Relaxed structures from a DFT study of interstitial H in amorphous In-Ga oxide (In:Ga = 1:5)

They can include metastable forms and reference structures, such as a clean host or a free molecule. Learned potentials proposed many of the starting structures, and made any amorphous part.

A periodic cell (Ga60HIn12O108, charge -1), relaxed in r2SCAN:
181
Lattice="12.9607 0 0 0 12.9607 0 0 0 12.9607" pbc="T T T"
O 4.934 11.819 0.136
Ga 5.469 0.953 0.32
O 12.936 2.278 0.26
O 3.311 4.996 0.286
Ga 11.98 3.88 0.447
O 10.533 9.82 0.51
Ga 4.538 6.338 0.759
O 7.836 10.768 0.91
Ga 3.103 12.248 0.914
O 5.234 2.899 0.978
O 0.567 4.976 1.005
O 10.813 6.771 1.001
Ga 8.581 12.645 0.98
O 7.916 7.359 1.122
O 3.466 7.771 1.108
Ga 11.533 11.869 1.091
Ga 9.361 2.936 1.217
O 7.902 4.055 1.339
O 5.603 9.352 1.339
O 1.021 7.971 1.376
In 12.052 8.584 1.375
O 2.328 2.649 1.597
O 2.619 10.475 1.557
Ga 6.121 11.188 1.576
O 4.258 0.577 1.717
O 6.838 0.017 1.821
O 12.62 10.591 1.835
O 8.909 1.363 1.928
Ga 0.601 1.484 1.861
O 5.871 5.707 1.899
O 10.739 4.034 1.979
O 1.635 12.847 1.979
O 11.989 0.456 2.191
O 9.94 11.805 2.192
Ga 6.19 3.898 2.272
Ga 1.552 4.171 2.306
Ga 4.051 9.477 2.282
In 9.313 9.776 2.296
Ga 3.79 2.157 2.547
Ga 10.313 5.821 2.472
Ga 1.151 11.163 2.673
Ga 2.017 7.343 2.804
Ga 7.292 7.195 2.871
O 2.553 5.539 3.034
O 4.912 11.122 3.026
O 0.352 2.974 3.104
O 10.935 8.528 3.194
Ga 7.518 1.024 3.301
O 7.74 9.033 3.363
O 4.537 3.65 3.45
O 8.783 6.128 3.536
O 3.349 8.441 3.594
O 6.909 2.784 3.662
O 11.647 5.758 3.731
In 10.803 0.074 3.833
O 3.516 1.204 4.146
O 6.006 7.202 4.205
O 0.788 7.452 4.171
Ga 4.556 12.537 4.197
In 11.796 3.673 4.298
O 8.888 0.624 4.428
O 0.932 10.748 4.401
Ga 3.692 5.009 4.468
Ga 11.809 7.47 4.52
O 6.241 0.26 4.679
H 0.683 0.334 5.018
O 9.836 3.828 4.997
Ga 7.113 9.418 5.067
O 10.901 11.363 5.143
O 11.349 1.611 5.213
Ga 6.087 3.089 5.316
Ga 9.427 5.571 5.276
Ga 4.088 8.231 5.288
O 2.555 3.908 5.542
Ga 12.453 10.402 5.507
O 3.631 11.793 5.541
O 5.447 4.85 5.6
O 3.488 6.468 5.616
O 7.926 10.948 5.641
Ga 3.153 2.161 5.684
O 5.371 9.501 5.685
Ga 6.647 6.564 5.785
O 10.633 6.777 5.939
Ga 1.333 7.819 5.921
In 9.265 1.955 5.995
O 7.879 8.011 6.004
O 12.459 8.605 5.959
In 1.692 12.331 6.117
O 12.803 3.71 6.194
Ga 7.05 12.496 6.209
O 2.712 8.902 6.388
O 4.853 2.259 6.453
O 7.993 5.493 6.474
O 7.433 2.781 6.593
Ga 9.622 11.458 6.55
O 0.668 6.352 6.847
Ga 12.081 2.166 6.858
O 8.636 0.073 6.992
O 2.281 1.281 6.954
Ga 1.342 4.614 6.956
O 0.25 11.023 7.064
Ga 4.465 5.569 7.179
O 5.558 7.052 7.223
In 4.268 10.652 7.196
O 9.841 9.686 7.283
Ga 8.716 8.304 7.577
O 5.849 12.16 7.6
O 10.431 2.446 7.667
Ga 7.511 4.23 7.733
In 11.751 7.053 7.711
O 12.91 0.997 7.966
O 10.833 11.807 8.043
O 2.969 5.094 8.057
O 2.602 11.523 8.074
Ga 5.009 2.589 8.284
O 5.719 4.34 8.305
Ga 1.227 10.408 8.512
Ga 1.613 1.747 8.6
O 1.018 3.604 8.618
O 9.682 7.121 8.62
O 7.431 9.068 8.707
Ga 5.903 7.95 8.839
O 12.143 8.847 8.827
Ga 10.872 10.123 8.769
O 4.686 9.418 8.854
O 8.814 4.304 9.04
Ga 12.107 12.697 8.983
O 3.414 2.419 9.166
O 1.781 8.814 9.296
Ga 6.123 12.751 9.326
O 6.174 1.662 9.383
Ga 10.009 2.816 9.4
O 12.475 6.129 9.478
Ga 2.77 4.147 9.651
O 6.97 6.481 9.652
Ga 8.744 6.048 9.778
O 4.492 7.019 9.813
O 0.17 11.352 9.832
Ga 3.459 8.547 9.964
O 7.707 11.983 10
Ga 12.777 4.429 10.137
O 10.904 0.426 10.183
O 1.495 0.904 10.209
O 11.628 3.01 10.211
Ga 7.828 10.064 10.237
O 8.735 1.826 10.302
O 9.87 10.424 10.317
O 4.572 12.339 10.319
In 0.224 7.98 10.482
Ga 5.575 5.622 10.605
Ga 9.148 0 10.692
O 4.224 4.363 10.842
Ga 3.12 0.534 10.883
Ga 7.087 2.419 10.938
O 1.503 4.345 11.018
O 6.21 9.938 11.224
O 6.774 4.183 11.39
O 8.427 8.684 11.467
Ga 4.657 10.873 11.499
O 9.187 5.843 11.553
O 11.377 7.976 11.58
O 3.496 9.416 11.629
Ga 0.735 11.407 11.641
O 1.735 7.134 11.749
Ga 10.115 9.302 11.778
In 11.588 1.354 11.903
O 12.096 5.071 11.933
O 4.005 1.652 12.07
O 0.711 9.613 12.064
O 2.428 12.147 12.099
O 6.899 1.12 12.199
Ga 10.831 6.338 12.173
O 5.791 6.63 12.304
Ga 4.088 3.451 12.494
Ga 1.585 5.466 12.489
O 12.389 12.384 12.5
O 9.637 12.816 12.467
O 10.381 2.91 12.675
In 6.841 8.683 12.807
In 7.575 5.543 12.919
Ga 2.143 8.65 12.885

A periodic cell (Ga60HIn12O108, charge -1), relaxed in HSE06:
181
Lattice="12.9607 0 0 0 12.9607 0 0 0 12.9607" pbc="T T T"
O 4.928 11.827 0.138
Ga 5.464 0.971 0.316
O 12.896 2.254 0.268
O 3.298 4.985 0.262
Ga 11.963 3.867 0.423
O 10.542 9.792 0.532
Ga 4.518 6.322 0.754
O 5.224 2.895 0.948
Ga 3.096 12.254 0.921
O 0.559 4.957 0.972
O 10.832 6.788 1.002
O 7.859 10.821 0.961
Ga 8.594 12.658 0.995
O 7.887 7.333 1.117
O 3.48 7.785 1.075
Ga 11.579 11.882 1.141
Ga 9.351 2.942 1.214
O 7.88 4.036 1.334
O 5.622 9.379 1.329
O 1.029 7.973 1.381
In 12.065 8.585 1.403
O 2.295 2.64 1.622
O 2.635 10.495 1.584
Ga 6.128 11.217 1.568
O 4.244 0.588 1.7
O 6.829 0.058 1.812
O 12.649 10.584 1.844
O 8.919 1.368 1.936
Ga 0.596 1.494 1.871
O 10.728 4.051 1.941
O 5.841 5.671 1.861
O 1.629 12.852 1.983
O 12.01 0.45 2.241
O 9.976 11.817 2.2
Ga 6.157 3.884 2.258
Ga 1.527 4.179 2.294
Ga 4.067 9.483 2.265
In 9.333 9.808 2.3
Ga 10.353 5.822 2.465
Ga 3.762 2.143 2.551
Ga 1.171 11.17 2.689
Ga 2.011 7.352 2.816
Ga 7.364 7.214 2.886
O 2.525 5.542 3.028
O 4.93 11.132 3.022
O 0.325 2.997 3.099
O 10.947 8.536 3.202
Ga 7.519 1.034 3.301
O 4.503 3.649 3.413
O 7.793 9.038 3.379
O 8.832 6.133 3.53
O 3.37 8.432 3.568
O 6.873 2.776 3.657
O 11.667 5.754 3.736
In 10.808 0.081 3.861
O 3.535 1.193 4.154
O 6.065 7.181 4.18
O 0.785 7.469 4.177
Ga 4.577 12.53 4.207
In 11.813 3.683 4.33
O 8.897 0.649 4.423
Ga 3.682 4.997 4.448
O 0.936 10.751 4.409
Ga 11.807 7.474 4.526
O 6.261 0.243 4.686
H 0.711 0.319 5.026
O 9.857 3.829 4.998
Ga 7.125 9.41 5.073
O 11.357 1.611 5.229
O 10.912 11.373 5.16
Ga 6.101 3.088 5.325
Ga 9.442 5.569 5.27
Ga 4.065 8.236 5.28
O 2.565 3.904 5.547
Ga 12.466 10.416 5.52
O 3.65 11.78 5.542
O 5.446 4.835 5.579
O 3.519 6.462 5.587
Ga 3.162 2.156 5.686
O 5.373 9.476 5.673
O 7.931 10.938 5.654
Ga 6.65 6.564 5.779
O 10.653 6.762 5.943
Ga 1.305 7.831 5.929
In 9.278 1.958 5.997
O 7.875 8.012 6.028
O 12.45 8.618 5.957
In 1.718 12.321 6.121
O 12.813 3.703 6.203
Ga 7.067 12.488 6.215
O 4.864 2.252 6.445
O 7.994 5.481 6.442
O 2.7 8.889 6.376
O 7.452 2.784 6.586
Ga 9.633 11.45 6.564
O 0.657 6.355 6.843
O 2.281 1.276 6.948
Ga 12.083 2.167 6.872
O 8.656 0.068 6.978
Ga 1.345 4.623 6.956
Ga 4.467 5.554 7.147
O 0.276 11.028 7.07
O 5.565 7.028 7.222
In 4.292 10.653 7.191
O 9.824 9.69 7.311
Ga 8.705 8.308 7.601
O 5.867 12.149 7.606
O 10.429 2.454 7.664
Ga 7.516 4.238 7.718
In 11.742 7.046 7.721
O 12.907 1.007 7.984
O 2.97 5.118 8.043
O 2.627 11.511 8.063
O 10.854 11.789 8.053
Ga 5.015 2.589 8.273
O 5.725 4.331 8.273
Ga 1.242 10.43 8.525
Ga 1.625 1.753 8.594
O 1.025 3.609 8.607
O 9.665 7.104 8.619
O 7.426 9.052 8.742
Ga 5.895 7.937 8.83
O 12.126 8.832 8.83
O 4.685 9.405 8.826
Ga 10.865 10.114 8.789
O 8.807 4.31 9.033
Ga 12.106 12.703 8.995
O 3.416 2.454 9.131
O 1.772 8.83 9.304
Ga 6.116 12.744 9.334
O 6.162 1.653 9.377
Ga 10.004 2.827 9.394
O 12.477 6.128 9.469
Ga 2.764 4.161 9.628
O 6.96 6.471 9.649
Ga 8.732 6.042 9.79
O 4.492 7.038 9.825
O 0.18 11.365 9.842
Ga 3.457 8.563 9.949
O 7.7 11.98 10.011
Ga 12.764 4.43 10.133
O 10.893 0.42 10.192
O 1.526 0.899 10.189
O 11.614 3.018 10.204
O 8.721 1.837 10.281
Ga 7.823 10.061 10.263
O 9.861 10.4 10.33
O 4.569 12.325 10.328
In 0.212 7.979 10.476
Ga 5.566 5.633 10.607
Ga 9.124 0.021 10.692
O 4.216 4.377 10.825
Ga 3.119 0.513 10.899
Ga 7.074 2.422 10.924
O 1.494 4.355 10.994
O 6.203 9.931 11.242
O 6.759 4.182 11.385
O 8.411 8.709 11.514
Ga 4.66 10.869 11.516
O 9.164 5.858 11.57
O 11.356 7.968 11.552
O 3.484 9.425 11.614
O 1.706 7.127 11.745
Ga 0.723 11.4 11.658
Ga 10.11 9.295 11.801
In 11.539 1.327 11.928
O 12.062 5.064 11.922
O 3.995 1.656 12.056
O 0.711 9.606 12.063
O 2.409 12.15 12.116
O 6.875 1.124 12.174
Ga 10.817 6.344 12.179
O 5.783 6.626 12.302
Ga 4.097 3.453 12.465
Ga 1.581 5.455 12.471
O 12.37 12.371 12.515
O 9.614 12.854 12.461
O 10.36 2.896 12.669
In 6.797 8.632 12.797
In 7.55 5.521 12.931
Ga 2.138 8.63 12.869

A periodic cell (Ga60HIn12O108, charge -1), relaxed in r2SCAN:
181
Lattice="12.9607 0 0 0 12.9607 0 0 0 12.9607" pbc="T T T"
O 3.483 4.852 0.142
In 7.476 5.517 0.084
O 4.935 11.835 0.138
Ga 5.472 0.944 0.376
O 10.589 9.9 0.45
Ga 12.049 3.776 0.583
Ga 3.078 12.281 0.845
O 7.805 10.819 0.854
O 0.671 4.965 1.027
O 10.768 7.045 0.998
Ga 11.424 11.773 0.977
Ga 8.56 12.698 0.968
O 5.155 2.828 1.077
O 3.482 7.764 1.094
Ga 9.374 2.956 1.189
O 7.777 3.857 1.223
Ga 4.368 6.125 1.155
O 7.856 7.387 1.178
O 5.555 9.397 1.335
O 1.05 8.07 1.447
In 12.072 8.658 1.442
O 10.409 4.472 1.576
Ga 6.134 11.211 1.553
O 4.17 0.591 1.695
Ga 0.481 1.498 1.662
O 2.615 10.602 1.655
O 6.817 0.062 1.849
O 1.58 12.936 1.78
O 8.955 1.376 1.963
O 5.961 5.619 1.985
O 12.569 10.616 1.964
O 11.975 0.326 2.063
O 2.003 2.674 2.168
In 9.175 9.802 2.194
O 9.862 11.795 2.189
Ga 6.212 3.781 2.314
Ga 4.062 9.638 2.348
O 12.402 2.966 2.402
Ga 10.161 6.057 2.425
Ga 3.685 2.171 2.536
Ga 1.098 11.376 2.616
Ga 1.127 4.239 2.701
Ga 2.256 7.383 2.668
O 3.183 5.747 2.776
Ga 7.176 7.236 2.912
O 5.008 11.169 3.074
O 10.734 8.664 3.173
Ga 7.557 1.048 3.308
O 7.636 9.076 3.371
O 4.596 3.496 3.586
O 8.662 6.195 3.582
O 3.303 8.621 3.632
In 10.782 0.127 3.72
O 7.031 2.811 3.711
O 11.379 5.996 3.824
O 3.456 1.116 4.143
H 0.811 6.106 4.083
O 1.04 7.068 4.106
O 5.884 7.232 4.247
Ga 4.613 12.583 4.207
In 11.955 3.827 4.298
O 8.901 0.608 4.449
Ga 3.774 5.035 4.42
O 0.836 11.465 4.434
Ga 11.356 7.691 4.609
O 6.268 0.339 4.713
O 9.96 3.861 4.992
Ga 7.09 9.447 5.094
O 10.881 11.423 5.114
O 11.44 1.579 5.189
Ga 9.424 5.57 5.238
Ga 6.045 3.055 5.288
Ga 4.068 8.233 5.294
Ga 12.464 10.564 5.426
O 2.606 3.932 5.545
O 12.591 8.724 5.514
Ga 3.16 2.17 5.628
O 5.452 4.855 5.579
O 3.463 6.472 5.632
O 3.77 11.766 5.577
O 7.911 10.967 5.675
Ga 6.621 6.548 5.786
O 5.362 9.475 5.755
In 9.306 1.99 5.941
Ga 1.318 7.734 5.889
O 7.831 8.006 6
O 10.454 6.923 6.084
O 12.798 3.708 6.244
In 1.881 12.179 6.218
Ga 7.112 12.567 6.218
O 2.607 8.914 6.322
O 4.827 2.205 6.452
O 7.999 5.478 6.459
Ga 9.631 11.443 6.541
O 7.436 2.752 6.558
O 2.045 1.236 6.703
O 0.551 6.33 6.794
Ga 12.055 2.156 6.864
O 8.705 0.089 7.008
Ga 1.353 4.598 6.954
O 0.318 10.993 7.015
Ga 4.446 5.533 7.171
O 9.837 9.613 7.226
O 5.564 7.001 7.263
In 4.424 10.679 7.259
Ga 8.729 8.218 7.557
O 5.92 12.203 7.622
O 10.401 2.488 7.655
Ga 7.507 4.199 7.701
In 11.678 6.872 7.822
O 12.858 0.936 7.948
O 2.917 5.135 8.042
O 10.883 11.685 8.005
O 2.66 11.425 8.108
O 5.711 4.3 8.222
Ga 5.04 2.562 8.283
Ga 1.588 1.672 8.506
Ga 1.237 10.316 8.489
O 1.057 3.51 8.562
O 9.627 7.037 8.692
O 12.17 8.741 8.728
O 7.458 8.992 8.733
Ga 10.862 10.001 8.73
Ga 5.907 7.922 8.853
O 4.712 9.412 8.863
O 3.397 2.325 9.044
Ga 12.101 12.61 8.969
O 8.719 4.253 9.11
O 1.769 8.751 9.306
O 6.201 1.647 9.413
Ga 9.969 2.784 9.401
Ga 6.184 12.736 9.366
O 12.515 6.035 9.511
Ga 2.684 4.075 9.575
O 6.901 6.428 9.767
O 4.452 7.08 9.83
O 0.188 11.266 9.788
Ga 8.674 6.001 9.877
Ga 3.452 8.598 9.972
O 7.745 11.941 10.041
O 1.532 0.815 10.115
O 10.907 0.362 10.157
O 11.604 2.96 10.177
Ga 12.702 4.396 10.321
Ga 7.829 10.007 10.274
O 9.873 10.302 10.273
O 4.604 12.315 10.287
O 8.752 1.797 10.388
In 0.215 7.893 10.507
O 4.192 4.374 10.62
Ga 5.416 5.744 10.704
Ga 3.169 0.559 10.828
Ga 9.183 12.919 10.752
Ga 7.079 2.319 11.007
O 1.478 4.293 10.996
O 6.167 9.896 11.209
O 11.284 7.851 11.449
Ga 4.644 10.884 11.511
O 6.43 3.955 11.644
O 8.386 8.68 11.559
O 3.472 9.423 11.645
Ga 0.778 11.336 11.597
O 9.098 5.753 11.659
In 11.756 1.303 11.81
O 1.716 7.026 11.792
Ga 10.116 9.229 11.775
O 4.131 1.665 11.981
O 12.001 4.988 12.024
O 2.477 12.112 12.015
O 0.703 9.541 12.051
O 6.948 1.014 12.274
Ga 4.514 3.482 12.275
Ga 10.772 6.277 12.285
O 5.725 6.574 12.412
O 12.424 12.285 12.442
Ga 1.729 5.303 12.528
O 9.688 12.692 12.499
O 10.558 2.66 12.82
In 6.676 8.569 12.775
O 0.227 2.267 12.933
Ga 2.138 8.546 12.857

A periodic cell (Ga60HIn12O108, charge -1), relaxed in HSE06:
181
Lattice="12.9607 0 0 0 12.9607 0 0 0 12.9607" pbc="T T T"
O 3.475 4.851 0.124
In 7.457 5.506 0.084
O 4.926 11.837 0.136
Ga 5.463 0.96 0.364
O 10.604 9.897 0.48
Ga 12.035 3.762 0.58
O 7.828 10.859 0.896
Ga 3.072 12.283 0.85
O 0.67 4.934 1.001
O 10.774 7.045 1.007
Ga 11.47 11.752 1.037
Ga 8.577 12.711 0.976
O 5.145 2.827 1.053
O 3.482 7.757 1.077
Ga 9.359 2.968 1.202
O 7.763 3.86 1.221
Ga 4.34 6.105 1.169
O 7.831 7.36 1.175
O 5.564 9.421 1.319
O 1.048 8.065 1.441
In 12.075 8.647 1.468
Ga 6.139 11.238 1.54
O 10.404 4.47 1.584
O 4.159 0.602 1.671
Ga 0.472 1.495 1.669
O 2.632 10.618 1.687
O 6.813 0.091 1.838
O 1.577 12.935 1.784
O 8.953 1.382 1.965
O 5.934 5.599 1.963
O 12.604 10.591 1.994
O 12.003 0.303 2.12
O 1.986 2.662 2.177
In 9.189 9.834 2.215
O 9.891 11.809 2.195
Ga 6.185 3.774 2.299
O 12.385 2.959 2.397
Ga 10.184 6.051 2.431
Ga 4.085 9.658 2.351
Ga 3.669 2.163 2.531
Ga 1.118 11.384 2.641
Ga 1.111 4.235 2.684
Ga 2.264 7.398 2.661
O 3.163 5.752 2.77
Ga 7.217 7.244 2.919
O 5.028 11.185 3.067
O 10.733 8.681 3.179
Ga 7.557 1.052 3.306
O 7.67 9.078 3.379
O 4.572 3.5 3.553
O 8.694 6.202 3.585
O 3.336 8.615 3.614
O 7 2.802 3.698
In 10.79 0.13 3.75
O 11.397 6.023 3.825
O 3.482 1.11 4.14
H 0.798 6.137 4.072
O 1.058 7.083 4.105
O 5.931 7.224 4.236
Ga 4.635 12.581 4.218
In 11.983 3.853 4.295
O 8.911 0.633 4.442
Ga 3.77 5.024 4.404
O 0.855 11.467 4.454
Ga 11.333 7.708 4.618
O 6.292 0.317 4.717
O 9.996 3.87 4.991
Ga 7.097 9.432 5.098
O 10.894 11.422 5.129
O 11.435 1.568 5.207
Ga 9.439 5.569 5.24
Ga 6.064 3.061 5.292
Ga 4.048 8.232 5.294
Ga 12.481 10.577 5.442
O 2.618 3.926 5.544
O 12.58 8.736 5.508
Ga 3.17 2.165 5.621
O 5.457 4.843 5.561
O 3.497 6.462 5.611
O 3.788 11.755 5.577
O 5.362 9.454 5.749
O 7.919 10.951 5.684
Ga 6.626 6.548 5.785
In 9.325 1.996 5.937
Ga 1.28 7.742 5.888
O 7.829 8.007 6.026
O 10.464 6.917 6.091
O 12.813 3.697 6.23
In 1.908 12.169 6.223
Ga 7.131 12.552 6.22
O 2.59 8.893 6.303
O 4.844 2.198 6.432
O 8.001 5.468 6.434
O 7.46 2.758 6.545
Ga 9.645 11.435 6.552
O 2.058 1.22 6.689
O 0.536 6.332 6.798
Ga 12.059 2.163 6.866
Ga 1.354 4.602 6.945
O 8.725 0.08 6.992
O 0.346 10.995 7.022
Ga 4.446 5.522 7.145
O 5.571 6.98 7.264
O 9.827 9.62 7.257
In 4.452 10.676 7.252
Ga 8.718 8.229 7.583
O 5.939 12.187 7.623
O 10.404 2.494 7.651
Ga 7.512 4.204 7.687
In 11.667 6.871 7.835
O 12.862 0.951 7.954
O 2.915 5.155 8.024
O 10.907 11.675 8.012
O 2.688 11.411 8.093
O 5.718 4.288 8.192
Ga 5.044 2.559 8.261
Ga 1.607 1.682 8.488
O 1.063 3.513 8.538
Ga 1.252 10.347 8.511
O 9.613 7.025 8.69
O 12.15 8.728 8.745
Ga 5.899 7.91 8.848
O 7.454 8.978 8.768
O 4.711 9.402 8.843
Ga 10.861 10.002 8.752
O 3.397 2.37 8.995
Ga 12.101 12.629 8.976
O 8.718 4.26 9.096
O 1.757 8.769 9.314
O 6.183 1.631 9.398
Ga 9.963 2.795 9.392
Ga 6.174 12.723 9.369
O 12.494 6.036 9.518
Ga 2.679 4.09 9.551
O 6.89 6.414 9.758
O 4.45 7.096 9.837
O 0.194 11.288 9.799
Ga 8.661 5.994 9.879
Ga 3.448 8.61 9.958
O 7.735 11.931 10.043
O 1.58 0.799 10.073
O 10.896 0.359 10.165
O 11.581 2.97 10.185
Ga 12.677 4.4 10.337
Ga 7.828 10.001 10.301
O 9.869 10.287 10.288
O 4.604 12.293 10.298
O 8.73 1.805 10.355
In 0.203 7.893 10.506
O 4.179 4.39 10.611
Ga 5.404 5.752 10.7
Ga 9.154 12.938 10.738
Ga 3.172 0.53 10.844
Ga 7.057 2.314 10.987
O 1.464 4.301 10.973
O 6.165 9.88 11.226
O 11.282 7.858 11.466
Ga 4.653 10.869 11.525
O 6.415 3.943 11.631
O 8.384 8.714 11.611
O 3.463 9.426 11.632
Ga 0.762 11.334 11.614
O 9.08 5.773 11.663
O 1.691 7.019 11.786
Ga 10.121 9.238 11.802
In 11.674 1.27 11.856
O 4.124 1.668 11.961
O 11.973 4.986 12.031
O 0.709 9.537 12.045
O 2.454 12.117 12.032
O 6.921 1.012 12.243
Ga 4.509 3.484 12.254
Ga 10.758 6.284 12.291
O 5.736 6.567 12.396
Ga 1.724 5.294 12.51
O 12.398 12.264 12.467
O 9.662 12.746 12.48
O 10.526 2.675 12.822
Ga 2.133 8.528 12.845
In 6.656 8.537 12.779
O 0.174 2.229 12.934

A periodic cell (Ga60HIn12O108, charge -1), relaxed in r2SCAN:
181
Lattice="12.9607 0 0 0 12.9607 0 0 0 12.9607" pbc="T T T"
O 4.921 11.8 0.143
Ga 5.446 0.984 0.316
O 12.877 2.275 0.272
O 3.239 5.004 0.262
Ga 11.921 3.887 0.481
O 10.646 9.862 0.478
Ga 4.576 6.246 0.787
O 7.852 10.837 0.873
Ga 3.11 12.246 0.906
O 5.077 2.871 0.99
O 10.98 6.744 0.977
Ga 8.644 12.602 1.047
O 0.519 4.958 1.09
O 3.507 7.713 1.119
O 7.67 3.484 1.177
Ga 11.569 11.74 1.173
Ga 9.368 2.833 1.319
O 1.056 7.889 1.327
O 5.61 9.371 1.298
O 8.101 7.82 1.387
In 12.106 8.576 1.388
O 2.332 2.658 1.532
Ga 6.155 11.208 1.557
O 4.283 0.533 1.744
O 2.652 10.554 1.708
O 6.878 0.086 1.809
Ga 0.555 1.485 1.846
Ga 9.611 5.81 1.875
O 1.647 12.917 1.937
O 5.877 5.642 1.97
O 12.716 10.538 1.968
O 9.132 1.233 2.122
O 10.684 4.031 2.062
O 12.015 0.376 2.236
Ga 6.153 3.821 2.246
In 9.215 9.635 2.179
O 9.959 11.685 2.222
Ga 1.584 4.146 2.319
Ga 4.105 9.515 2.303
Ga 3.748 2.109 2.532
H 12.192 5.802 2.706
Ga 1.184 11.302 2.743
Ga 2.099 7.343 2.757
Ga 7.266 7.413 3.002
O 0.395 2.931 3.131
O 2.574 5.523 3.058
O 10.915 8.576 3.146
O 5.011 11.117 3.064
Ga 7.507 1.022 3.341
O 4.496 3.544 3.543
O 8.716 6.216 3.526
O 7.658 9.243 3.508
O 11.838 5.77 3.608
O 3.375 8.475 3.592
O 6.911 2.781 3.674
In 10.666 0.107 3.78
O 3.394 1.118 4.119
O 0.806 7.579 4.074
In 11.734 3.654 4.204
O 5.92 7.246 4.249
Ga 4.572 12.532 4.196
Ga 11.795 7.538 4.42
Ga 3.699 5.013 4.499
O 0.804 11.363 4.532
O 8.793 0.582 4.558
O 6.208 0.302 4.721
O 9.809 3.851 4.962
O 11.356 1.612 5.177
Ga 9.39 5.6 5.186
Ga 7.103 9.541 5.203
O 10.847 11.48 5.217
Ga 6.008 3.085 5.272
Ga 4.085 8.25 5.296
Ga 3.105 2.158 5.621
O 2.547 3.922 5.586
O 5.397 4.86 5.601
O 3.452 6.498 5.633
Ga 12.381 10.534 5.562
O 3.729 11.768 5.593
Ga 6.62 6.608 5.806
O 10.714 6.723 5.792
Ga 1.311 7.867 5.849
O 12.451 8.715 5.846
O 5.361 9.496 5.791
O 7.882 11.029 5.863
In 9.242 2.008 6.013
O 7.86 8.051 6.027
O 12.762 3.758 6.124
O 2.661 8.981 6.319
In 1.849 12.166 6.274
Ga 7.039 12.626 6.292
O 4.788 2.211 6.409
O 7.973 5.508 6.412
O 7.361 2.784 6.565
Ga 9.597 11.552 6.645
O 2.023 1.234 6.723
Ga 12.065 2.221 6.83
O 0.644 6.404 6.774
Ga 1.294 4.651 6.934
O 8.621 0.178 7.118
O 0.269 11.063 7.118
Ga 4.421 5.581 7.195
O 5.543 7.042 7.264
O 9.862 9.721 7.288
In 4.368 10.635 7.299
O 10.431 2.5 7.649
In 11.741 7.043 7.644
Ga 8.712 8.366 7.583
Ga 7.469 4.251 7.676
O 5.825 12.223 7.667
O 12.845 1.026 7.965
O 2.906 5.184 8.093
O 10.858 11.819 8.089
Ga 5.018 2.574 8.224
O 2.641 11.428 8.161
O 5.68 4.334 8.267
Ga 1.581 1.756 8.512
O 0.958 3.594 8.547
O 9.71 7.12 8.506
Ga 1.2 10.346 8.575
O 12.209 8.859 8.752
O 7.441 9.063 8.751
Ga 10.901 10.119 8.777
O 8.794 4.3 8.948
Ga 5.937 7.897 8.896
O 4.706 9.351 8.912
O 3.353 2.462 8.966
Ga 12.124 12.721 9.038
O 1.816 8.76 9.31
O 6.127 1.663 9.376
Ga 9.986 2.846 9.385
O 12.477 6.089 9.416
Ga 6.116 12.755 9.411
Ga 2.82 4.16 9.642
O 7.007 6.455 9.649
Ga 8.796 6.038 9.685
O 4.542 6.968 9.915
O 0.153 11.321 9.871
Ga 3.48 8.475 10.009
O 7.702 11.96 10.046
O 1.532 0.834 10.082
Ga 12.79 4.38 10.083
O 10.906 0.412 10.236
O 11.572 3.035 10.241
O 8.717 1.828 10.272
Ga 7.847 10.04 10.294
O 9.885 10.404 10.313
O 4.559 12.265 10.349
In 0.235 7.912 10.427
Ga 9.126 0.019 10.695
Ga 5.647 5.57 10.682
Ga 3.079 0.428 10.886
Ga 7.062 2.41 10.91
O 4.274 4.272 10.855
O 1.525 4.272 10.985
O 6.877 4.18 11.322
O 6.223 9.857 11.257
O 9.356 5.78 11.379
O 11.394 7.97 11.482
O 8.471 8.676 11.518
Ga 4.689 10.804 11.54
O 1.729 7.059 11.697
O 3.503 9.36 11.665
Ga 0.693 11.335 11.695
Ga 10.167 9.3 11.776
O 12.234 5.077 11.944
In 11.479 1.297 12.011
O 6.79 1.067 12.093
O 3.9 1.595 12.068
Ga 10.909 6.332 12.123
O 0.719 9.543 12.087
O 2.381 12.094 12.115
O 5.934 6.526 12.402
Ga 3.903 3.395 12.521
Ga 1.449 5.416 12.475
O 9.6 12.932 12.486
O 12.361 12.317 12.563
O 10.343 2.935 12.732
Ga 2.16 8.532 12.849
In 6.838 8.534 12.805
In 7.847 5.255 12.923
